Relaxed structures from a DFT study of these cases:
- an O vacancy with added F near the interface of amorphous HfO2 on amorphous Al2O3
- an O vacancy near the interface of amorphous HfO2 on amorphous Al2O3

They can include metastable forms and reference structures, such as a clean host or a free molecule. Learned potentials proposed many of the starting structures, and made any amorphous part.

A periodic cell (Al52FHf40O158, charge -1), relaxed in r2SCAN:
251
Lattice="11 0 0 0 11 0 0 0 23.3476" pbc="T T T"
Al 3.286 7.166 0.018
O 0.757 4.523 0.146
Hf 0.036 6.553 0.273
Hf 1.198 9.516 0.335
Hf 4.701 2.323 0.434
O 2.426 0.18 0.516
O 9.687 3.088 0.501
O 3.731 5.464 0.53
O 7.105 7.31 0.586
Hf 8.185 1.856 0.818
Hf 4.522 9.998 0.941
Hf 8.067 8.972 1.121
O 1.74 7.614 1.167
O 10.027 8.215 1.184
O 4.422 7.832 1.311
O 7.484 5.02 1.549
O 8.6 10.997 1.495
O 1.004 1.943 1.666
Hf 5.359 5.833 1.826
O 6.304 9.855 1.816
O 4.403 1.176 1.998
O 5.072 3.779 1.955
O 10.195 5.631 2.019
Hf 0.081 3.765 2.143
O 0.874 9.878 2.341
O 7.054 1.777 2.613
O 3.433 9.939 2.614
Hf 2.359 0.734 2.745
O 1.645 4.414 3.046
Hf 2.898 8.001 3.055
Hf 10.662 8.365 3.158
O 8.43 9.055 3.192
Hf 8.43 5.265 3.297
O 3.903 6.283 3.31
Hf 7.366 10.916 3.402
O 9.534 3.466 3.499
O 6.603 6.473 3.466
Hf 5.292 2.639 3.658
O 1.173 7.203 3.697
O 3.492 1.822 4.138
O 9.406 6.958 4.164
O 7.089 3.975 4.326
O 1.26 0.869 4.427
O 8.967 0.572 4.483
O 4.505 4.226 4.618
Hf 2.605 5.162 4.606
Hf 7.445 7.922 4.731
O 6.36 9.751 4.758
O 3.207 8.562 4.929
Hf 8.386 2.522 5.043
O 10.754 9.176 4.977
O 6.458 1.544 5.126
Hf 10.771 0.124 5.475
O 1.916 3.506 5.561
Hf 5.692 5.545 5.669
O 7.721 6.051 5.768
O 5.739 7.579 5.856
O 1.288 6.036 6.024
Hf 4.622 9.273 6.034
O 4.185 0.257 6.075
Hf 2.642 1.626 6.106
O 10.022 5.05 6.086
Hf 10.495 7.157 6.063
O 10.287 2.101 6.175
O 8.585 8.576 6.217
O 3.781 5.904 6.428
O 1.419 0.014 6.808
O 8.072 3.158 6.906
O 4.354 2.804 7.023
Hf 0.614 4.1 6.986
Hf 5.644 1.223 7.215
O 0.886 8.206 7.281
O 9.895 10.623 7.395
O 7.719 0.808 7.494
O 6.245 4.99 7.537
Hf 8.406 5.092 7.478
Hf 2.499 6.949 7.641
Hf 7.915 9.819 7.557
O 5.873 10.095 7.696
O 1.601 2.413 7.822
O 9.601 6.877 7.839
O 3.675 8.678 7.83
Hf 9.412 1.788 8.08
Hf 0.643 9.936 8.343
O 10.058 3.803 8.399
O 1.513 5.282 8.364
O 3.849 0.75 8.643
Hf 4.895 3.989 8.693
O 5.991 2.296 8.976
O 10.998 0.814 9.348
O 4.119 5.883 9.319
O 8.37 9.189 9.329
Hf 4.274 9.893 9.424
O 8.352 5.47 9.523
Hf 2.225 1.649 9.609
O 3.16 3.51 9.68
O 2.115 10.315 9.739
O 2.114 7.284 9.843
Hf 9.419 7.304 9.843
O 10.95 8.699 9.885
O 8.832 2.191 9.956
O 5.799 8.424 9.994
Hf 2.156 5.239 10.276
O 0.769 3.789 10.545
Hf 9.569 4.036 10.507
O 5.821 10.9 10.458
O 5.601 3.953 10.799
Hf 4.6 7.08 10.875
Hf 5.64 1.849 10.97
O 10.532 6.04 10.985
Hf 7.258 9.58 11.045
O 3.733 1.503 11.24
O 3.613 8.876 11.193
Hf 10.233 0.805 11.283
Hf 1.503 8.826 11.293
O 8.393 7.831 11.478
O 1.309 1.448 11.57
O 8.27 0.267 11.669
O 8.25 4.41 12.043
O 3.182 5.984 11.985
O 6.168 6.424 12.001
O 10.149 2.683 12.059
Al 6.511 4.661 12.098
O 0.03 10.092 12.094
Al 0.858 3.159 12.212
Al 2.796 1.235 12.752
O 6.481 2.152 12.761
Al 10.738 6.255 12.752
O 1.097 7.439 12.804
O 6.821 9.001 12.931
Al 7.495 7.264 12.959
O 0.62 4.755 13.086
Al 8.158 1.377 13.231
O 2.139 10.548 13.301
O 2.206 2.896 13.373
O 9.891 0.773 13.601
O 9.081 6.301 13.556
Al 2.743 6.651 13.622
O 4.302 0.674 13.672
O 6.597 4.645 13.886
Al 0.357 10.686 13.879
Al 8.375 4.542 13.996
O 3.488 8.253 14.014
O 7.18 0.356 14.255
O 8.642 2.811 14.281
Al 3.591 10.075 14.311
O 4.36 5.94 14.443
Al 5.701 1.483 14.461
Al 6.887 9.676 14.573
Al 1.495 4.106 14.665
O 6.77 7.3 14.733
Al 10.203 2.108 14.929
O 0.825 1.191 14.973
O 1.918 5.87 15.048
Al 4.883 7.59 15.008
Al 5.357 4.678 15.139
O 5.229 9.477 15.214
O 10.8 9.635 15.187
O 10.807 3.816 15.344
O 5.103 2.962 15.41
O 8.217 9.172 15.634
O 8.407 5.179 15.83
Al 8.181 7.31 15.918
O 3.162 10.858 15.896
O 2.372 3.259 15.985
O 5.777 0.824 16.147
Al 2.18 1.388 16.053
O 9.956 7.076 16.22
O 9.514 1.218 16.301
Al 9.259 10.428 16.38
Al 10.212 5.169 16.452
Al 0.011 8.475 16.483
O 4.303 7.401 16.673
Al 2.231 6.29 16.78
Al 4.736 10.595 16.83
O 5.85 5.06 16.867
Al 5.349 2.198 17.209
O 1.573 7.941 17.157
Al 7.552 4.625 17.327
O 0.707 5.496 17.349
O 7.104 2.842 17.453
O 7.361 7.258 17.516
Al 8.401 1.659 17.576
O 10.347 9.735 17.631
O 7.983 10.96 17.698
O 2.281 1.632 17.75
Al 2.476 3.471 17.773
Al 5.607 7.694 17.79
O 3.151 5.293 17.914
O 9.596 4.36 17.958
O 5.578 9.441 17.962
O 4.613 0.796 18.228
F 2.65 10.033 18.28
O 4.326 3.29 18.378
Al 4.877 5.065 18.398
Al 1.955 8.535 18.765
Al 6.918 10.21 18.833
O 1.188 3.604 19.034
Al 0.134 5.064 19.045
Al 2.986 0.632 19.132
O 9.09 2.067 19.125
O 7.608 5.139 19.052
O 5.343 6.66 19.183
Al 10.72 10.437 19.24
Al 7.964 6.957 19.287
O 9.684 6.866 19.532
O 0.925 0.614 19.594
Al 8.814 3.857 19.581
O 7.617 8.814 19.617
O 0.576 8.977 19.727
O 1.104 6.335 19.928
O 3.064 7.948 19.937
O 6.746 0.411 20.18
Al 1.085 2.26 20.186
O 5.384 4.477 20.244
O 2.83 2.007 20.29
Al 4.012 3.266 20.331
O 9.454 10.807 20.392
Al 10.922 7.553 20.512
O 3.814 10.601 20.516
Al 8.287 1.308 20.558
O 10.236 4.294 20.56
Al 2.675 6.33 20.768
O 7.865 3.079 20.898
Al 5.695 6.103 20.99
O 3.003 4.567 21.108
O 7.276 6.929 21.085
Al 5.271 0.351 21.244
Al 3.983 8.899 21.157
Al 7.232 8.671 21.329
O 5.089 2.285 21.398
O 5.657 9.352 21.644
Al 6.392 3.515 21.65
O 4.301 6.984 21.716
O 0.506 2.438 21.887
Al 9.556 10.64 22.134
O 0.04 8.104 22.208
O 8.508 1.032 22.331
Al 10.382 3.883 22.335
O 1.917 6.364 22.411
O 6.317 5.105 22.456
O 8.411 9.326 22.47
O 9.437 5.571 22.731
O 3.096 8.974 22.778
Al 2.504 4.579 22.879
O 0.085 10.975 22.894
O 5.151 0.433 23.021
O 2.834 2.822 23.222
Al 1.359 1.569 23.265
O 6.638 2.733 23.304
Al 7.75 5.787 23.274

A periodic cell (Al52FHf40O158, charge +1), relaxed in r2SCAN:
251
Lattice="11 0 0 0 11 0 0 0 23.3476" pbc="T T T"
Al 3.361 7.17 0.039
O 0.805 4.541 0.151
Hf 0.109 6.583 0.198
Hf 1.254 9.514 0.365
Hf 4.764 2.308 0.46
O 9.718 3.103 0.513
O 3.798 5.461 0.547
O 7.245 7.348 0.513
O 2.482 0.178 0.576
Hf 8.257 1.821 0.783
Hf 4.591 9.987 0.988
O 10.184 8.296 1.123
Hf 8.189 8.993 1.058
O 1.81 7.603 1.166
O 4.489 7.825 1.348
O 8.693 0 1.508
O 7.51 5.058 1.57
O 1.033 1.948 1.697
O 6.405 9.838 1.775
Hf 5.383 5.809 1.874
O 4.467 1.181 2.041
O 5.122 3.768 1.97
O 10.252 5.707 2.015
Hf 0.119 3.798 2.135
O 0.99 9.819 2.396
O 7.135 1.771 2.637
O 3.538 9.95 2.682
Hf 2.394 0.718 2.776
O 1.7 4.399 3.036
Hf 2.949 8.018 3.073
Hf 10.731 8.257 3.143
O 8.498 9.011 3.153
Hf 8.467 5.278 3.31
O 3.955 6.296 3.359
Hf 7.439 10.887 3.35
O 9.583 3.507 3.515
O 6.63 6.476 3.501
Hf 5.312 2.626 3.678
O 1.264 7.122 3.698
O 3.501 1.824 4.162
O 9.445 6.95 4.202
O 7.123 3.995 4.33
O 8.982 0.559 4.513
O 1.276 0.848 4.458
O 4.519 4.226 4.615
Hf 2.595 5.191 4.599
Hf 7.475 7.95 4.725
O 6.384 9.77 4.722
Hf 8.411 2.526 5.032
O 3.209 8.545 4.973
O 10.811 9.133 4.953
O 6.453 1.599 5.189
Hf 10.777 0.081 5.478
O 1.899 3.534 5.575
Hf 5.713 5.574 5.619
O 7.74 6.084 5.79
O 5.754 7.605 5.852
O 1.296 6.066 6.049
Hf 4.64 9.296 6.03
O 4.165 0.275 6.129
Hf 2.618 1.646 6.102
O 10.025 5.088 6.136
Hf 10.477 7.194 6.117
O 10.302 2.095 6.183
O 8.602 8.621 6.218
O 3.801 5.869 6.462
O 1.416 0.027 6.857
O 8.097 3.169 6.9
O 4.299 2.816 7.006
Hf 0.604 4.125 7.001
Hf 5.655 1.258 7.193
O 0.874 8.219 7.328
O 9.902 10.627 7.412
O 7.722 0.82 7.546
O 6.241 5.016 7.514
Hf 8.389 5.103 7.495
Hf 2.519 6.954 7.622
Hf 7.918 9.834 7.59
O 5.872 10.125 7.703
O 3.666 8.699 7.836
O 1.581 2.428 7.852
O 9.551 6.923 7.885
Hf 9.428 1.796 8.073
O 10.044 3.815 8.427
O 1.473 5.331 8.394
Hf 0.645 9.948 8.377
Hf 4.818 4.059 8.592
O 3.862 0.82 8.764
O 5.969 2.405 8.914
O 4.006 5.975 9.286
O 10.989 0.816 9.386
O 8.379 9.245 9.386
Hf 4.247 9.915 9.424
O 8.327 5.478 9.553
Hf 2.152 1.665 9.672
O 3.149 3.531 9.694
O 2.102 10.338 9.785
O 2.009 7.343 9.908
Hf 9.371 7.308 9.887
O 10.965 8.66 9.946
O 8.857 2.165 9.989
O 5.78 8.447 10.005
Hf 2.1 5.234 10.295
Hf 9.545 4.038 10.52
O 5.767 10.94 10.485
O 0.766 3.739 10.559
Hf 5.452 1.906 10.84
O 5.537 4.034 10.76
Hf 4.595 7.088 10.885
O 10.509 6.021 11.001
Hf 7.204 9.613 11.074
O 3.597 8.85 11.194
Hf 10.116 0.861 11.305
O 3.599 1.525 11.325
Hf 1.476 8.899 11.411
O 8.345 7.877 11.517
O 8.152 0.298 11.74
O 1.194 1.428 11.653
O 8.203 4.409 12.027
Al 6.478 4.708 12.044
O 3.152 5.99 11.974
O 6.145 6.467 12.027
O 10.112 2.718 12.126
O 10.889 10.084 12.078
Al 0.821 3.175 12.254
O 6.324 2.089 12.665
Al 2.627 1.203 12.82
Al 10.693 6.257 12.775
O 1.058 7.433 12.852
Al 7.45 7.322 12.993
O 6.754 9.076 12.992
O 0.583 4.765 13.113
O 2.042 10.379 13.186
Al 7.998 1.326 13.297
O 2.195 2.929 13.393
O 9.015 6.314 13.546
O 9.722 0.699 13.61
Al 2.688 6.581 13.639
O 4.113 0.624 13.728
O 6.536 4.586 13.831
Al 0.235 10.63 13.859
Al 8.323 4.529 13.955
O 3.463 8.178 14.021
Al 5.493 1.565 14.188
O 8.545 2.789 14.243
Al 3.454 9.989 14.309
O 6.899 0.491 14.493
O 4.317 5.881 14.47
Al 6.746 9.733 14.646
Al 1.46 4.004 14.726
O 6.693 7.258 14.737
O 0.789 1.161 14.798
Al 10.129 2.068 14.842
Al 4.845 7.542 15.03
Al 5.357 4.649 15.108
O 1.915 5.757 15.084
O 10.751 9.603 15.219
O 10.736 3.769 15.315
O 5.105 9.499 15.301
O 5.117 2.864 15.358
O 8.143 9.153 15.555
O 8.37 5.169 15.771
O 2.901 10.681 15.845
Al 8.164 7.283 15.864
O 2.159 3.043 16.105
O 9.948 7.018 16.144
O 9.458 1.156 16.193
Al 1.853 1.101 16.282
Al 9.243 10.346 16.337
Al 10.192 5.157 16.411
Al 10.986 8.406 16.515
O 4.329 7.38 16.712
Al 2.192 6.218 16.807
O 5.83 4.917 16.86
Al 4.307 10.261 16.985
Al 5.433 2.442 17.107
O 1.599 7.899 17.132
O 5.168 0.769 17.179
F 0.579 0.375 17.349
O 7.175 2.836 17.312
Al 7.601 4.623 17.299
O 0.667 5.466 17.36
Al 8.421 1.624 17.499
O 7.379 7.184 17.493
O 10.093 9.475 17.65
O 7.917 10.956 17.58
Al 2.55 3.368 17.816
Al 5.644 7.655 17.826
O 2.695 1.522 17.863
O 9.537 4.344 17.9
O 3.177 5.166 17.851
O 5.57 9.38 18.044
O 3.032 10.05 18.277
O 4.434 3.21 18.427
Al 4.892 5.02 18.429
Al 2.167 8.627 18.664
Al 6.951 10.182 18.776
O 9.098 2.049 19.043
O 1.196 3.525 18.994
O 7.641 5.115 19.041
Al 10.824 10.489 18.997
Al 0.168 5.062 19.066
O 5.335 6.598 19.183
Al 8.07 6.964 19.257
Al 2.807 0.472 19.384
O 9.797 6.803 19.472
O 0.698 9.023 19.55
Al 8.845 3.811 19.559
O 7.719 8.815 19.565
O 1.008 0.608 19.753
O 1.179 6.277 19.939
O 3.095 7.943 19.976
O 6.772 0.413 20.109
Al 1.124 2.307 20.275
O 5.44 4.447 20.266
O 9.571 10.832 20.263
O 2.867 2.01 20.366
Al 4.078 3.233 20.409
Al 0.053 7.608 20.383
Al 8.343 1.271 20.496
O 10.28 4.23 20.531
O 3.896 10.639 20.603
Al 2.736 6.334 20.788
O 7.909 3.034 20.868
Al 5.767 6.088 20.995
O 7.34 6.927 21.006
O 3.063 4.559 21.124
Al 4.063 8.881 21.177
Al 5.393 0.313 21.305
Al 7.332 8.663 21.286
O 5.167 2.254 21.44
O 5.757 9.36 21.6
Al 6.471 3.495 21.671
O 4.386 6.985 21.735
O 0.547 2.46 21.949
Al 9.694 10.631 22.007
O 0.131 8.106 22.105
O 8.601 1 22.277
Al 10.416 3.894 22.348
O 6.421 5.102 22.437
O 1.996 6.364 22.427
O 8.531 9.338 22.395
O 9.498 5.555 22.713
O 3.184 8.981 22.807
Al 2.562 4.576 22.907
O 0.174 10.972 22.871
O 5.253 0.414 23.073
Al 1.412 1.566 23.308
O 6.705 2.732 23.325
O 2.894 2.818 23.252
Al 7.825 5.779 23.296

A periodic cell (Al52FHf40O158, net moment 1 μB), relaxed in r2SCAN:
251
Lattice="11 0 0 0 11 0 0 0 23.3476" pbc="T T T"
Al 3.331 7.172 0.025
O 0.776 4.545 0.148
Hf 0.083 6.586 0.182
Hf 1.222 9.516 0.354
Hf 4.742 2.322 0.452
O 9.694 3.103 0.511
O 3.769 5.466 0.546
O 2.453 0.181 0.57
O 7.19 7.328 0.567
Hf 8.233 1.817 0.77
Hf 4.56 9.991 0.967
O 10.147 8.289 1.116
Hf 8.153 8.987 1.054
O 1.777 7.604 1.166
O 4.458 7.832 1.336
O 8.661 10.993 1.51
O 7.505 5.046 1.573
O 1.007 1.947 1.696
Hf 5.379 5.823 1.845
O 6.372 9.842 1.768
O 4.437 1.198 2.037
O 5.109 3.779 1.968
O 10.239 5.715 2.024
Hf 0.094 3.801 2.125
O 0.962 9.815 2.391
O 7.114 1.768 2.637
O 3.515 9.954 2.67
Hf 2.376 0.723 2.77
O 1.682 4.387 3.028
Hf 2.933 8.018 3.06
Hf 10.717 8.236 3.126
O 8.47 9.003 3.149
Hf 8.447 5.274 3.314
O 3.941 6.297 3.343
Hf 7.42 10.884 3.34
O 9.565 3.505 3.517
O 6.608 6.468 3.502
Hf 5.296 2.628 3.669
O 1.255 7.116 3.696
O 3.487 1.821 4.166
O 9.429 6.949 4.204
O 7.103 3.987 4.332
O 8.964 0.548 4.512
O 1.262 0.846 4.459
O 4.503 4.224 4.611
Hf 2.584 5.186 4.577
Hf 7.458 7.946 4.723
O 6.356 9.763 4.706
O 10.792 9.122 4.939
Hf 8.393 2.516 5.033
O 3.201 8.546 4.966
O 6.437 1.597 5.194
Hf 10.764 0.067 5.471
O 1.89 3.533 5.574
Hf 5.704 5.569 5.612
O 7.729 6.072 5.78
O 5.74 7.601 5.854
O 1.29 6.065 6.036
Hf 4.634 9.3 6.017
O 4.157 0.279 6.137
Hf 2.604 1.645 6.107
O 10.023 5.089 6.145
Hf 10.466 7.193 6.11
O 10.285 2.082 6.178
O 8.58 8.628 6.215
O 3.791 5.867 6.449
O 1.413 0.01 6.848
O 8.083 3.167 6.9
O 4.299 2.824 7.021
Hf 0.606 4.127 7.006
Hf 5.646 1.262 7.203
O 0.86 8.22 7.315
O 9.903 10.617 7.409
O 6.227 5.033 7.525
Hf 8.382 5.099 7.49
O 7.719 0.816 7.561
Hf 2.516 6.954 7.584
Hf 7.92 9.83 7.606
O 5.87 10.119 7.702
O 3.652 8.701 7.826
O 1.569 2.429 7.854
O 9.531 6.932 7.877
Hf 9.434 1.786 8.075
O 10.039 3.806 8.423
O 1.447 5.362 8.397
Hf 0.659 9.952 8.374
Hf 4.813 4.062 8.604
O 3.863 0.817 8.763
O 5.965 2.412 8.927
O 3.939 6.027 9.286
O 10.98 0.796 9.391
O 8.415 9.249 9.398
Hf 4.252 9.909 9.418
O 8.332 5.474 9.552
Hf 2.146 1.679 9.673
O 3.139 3.563 9.694
O 2.107 10.348 9.791
Hf 9.379 7.289 9.884
O 1.918 7.41 9.884
O 8.86 2.158 9.992
O 5.805 8.441 9.996
O 0.014 8.599 9.952
Hf 2.06 5.228 10.301
O 0.78 3.689 10.532
Hf 9.544 4.023 10.522
O 5.765 10.931 10.496
O 5.527 4.048 10.768
Hf 5.463 1.902 10.858
Hf 4.64 7.072 10.891
O 10.545 5.992 10.975
Hf 7.219 9.611 11.081
O 3.603 8.811 11.159
Hf 10.117 0.865 11.325
O 3.603 1.546 11.319
O 8.371 7.87 11.516
Hf 1.482 8.938 11.463
O 8.148 0.304 11.74
O 1.203 1.416 11.656
O 3.137 6.026 11.932
O 8.207 4.388 12.02
O 6.181 6.455 12.028
O 10.13 2.731 12.129
Al 6.487 4.688 12.062
O 10.886 10.09 12.087
Al 0.843 3.167 12.252
O 6.32 2.098 12.68
Al 2.643 1.204 12.826
Al 10.713 6.245 12.76
O 1.05 7.447 12.843
Al 7.48 7.309 13
O 6.78 9.065 12.988
O 0.656 4.783 13.06
O 2.051 10.377 13.186
Al 7.998 1.325 13.309
O 2.208 2.919 13.393
O 9.041 6.286 13.524
O 9.73 0.712 13.599
Al 2.697 6.568 13.629
O 4.131 0.612 13.712
O 6.553 4.589 13.842
Al 0.235 10.644 13.88
Al 8.339 4.522 13.977
O 3.458 8.172 13.998
Al 5.497 1.552 14.22
O 8.539 2.782 14.245
Al 3.467 9.985 14.32
O 4.335 5.876 14.427
O 6.906 0.473 14.478
Al 1.474 4.002 14.736
O 6.71 7.258 14.732
Al 6.749 9.719 14.652
O 0.787 1.165 14.814
Al 10.132 2.079 14.848
Al 4.843 7.537 15.016
Al 5.362 4.648 15.115
O 1.932 5.76 15.078
O 10.751 9.6 15.218
O 10.725 3.798 15.264
O 5.103 9.471 15.276
O 5.121 2.868 15.362
O 8.143 9.157 15.572
O 8.371 5.172 15.777
O 2.907 10.696 15.839
Al 8.159 7.291 15.89
O 2.162 3.057 16.098
O 9.943 7.018 16.138
O 9.446 1.16 16.186
Al 1.858 1.116 16.318
Al 10.199 5.153 16.413
Al 9.248 10.345 16.364
Al 10.989 8.398 16.514
O 4.304 7.339 16.691
Al 2.222 6.215 16.812
O 5.831 4.938 16.856
Al 4.301 10.318 16.998
O 5.301 0.727 17.099
Al 5.436 2.403 17.114
O 1.604 7.898 17.129
O 7.178 2.85 17.309
Al 7.603 4.636 17.312
O 0.68 5.472 17.345
F 0.552 0.366 17.357
Al 8.414 1.628 17.501
O 7.35 7.186 17.494
O 7.965 10.947 17.62
O 10.099 9.45 17.654
Al 2.553 3.333 17.812
Al 5.607 7.643 17.82
O 2.698 1.527 17.863
O 9.558 4.356 17.909
O 3.184 5.146 17.872
O 5.532 9.365 18.03
O 3.018 10.06 18.274
O 4.468 3.195 18.442
Al 4.908 5.002 18.437
Al 2.151 8.641 18.657
Al 6.906 10.196 18.746
O 1.189 3.517 18.991
Al 0.16 5.029 19.034
O 7.604 5.118 19.05
Al 10.809 10.488 19.004
O 9.077 2.063 19.051
O 5.314 6.597 19.189
Al 8.019 6.955 19.268
Al 2.761 0.497 19.356
O 9.74 6.842 19.492
Al 8.82 3.833 19.555
O 7.64 8.813 19.559
O 0.688 9.022 19.557
O 0.975 0.597 19.785
O 1.137 6.269 19.934
O 3.07 7.937 19.969
O 6.735 0.416 20.104
Al 1.096 2.297 20.269
O 5.408 4.453 20.298
O 9.53 10.819 20.258
O 2.839 2.014 20.383
Al 4.049 3.236 20.406
Al 0.021 7.61 20.369
Al 8.315 1.272 20.486
O 10.261 4.235 20.532
O 3.866 10.646 20.594
Al 2.698 6.328 20.771
O 7.89 3.042 20.878
Al 5.732 6.095 21.003
O 7.304 6.935 21.041
O 3.028 4.561 21.127
Al 4.025 8.892 21.166
Al 5.354 0.326 21.298
Al 7.284 8.679 21.274
O 5.138 2.262 21.45
O 5.713 9.367 21.631
Al 6.443 3.508 21.664
O 4.352 6.993 21.739
O 0.52 2.461 21.951
Al 9.661 10.621 21.996
O 0.105 8.113 22.102
O 8.567 0.991 22.274
Al 10.389 3.892 22.336
O 1.964 6.368 22.42
O 8.489 9.329 22.398
O 6.38 5.107 22.464
O 9.469 5.559 22.718
O 3.144 8.986 22.801
Al 2.534 4.58 22.9
O 0.131 10.97 22.88
O 5.224 0.428 23.073
Al 1.386 1.571 23.302
O 6.686 2.738 23.324
O 2.866 2.825 23.26
Al 7.797 5.783 23.294
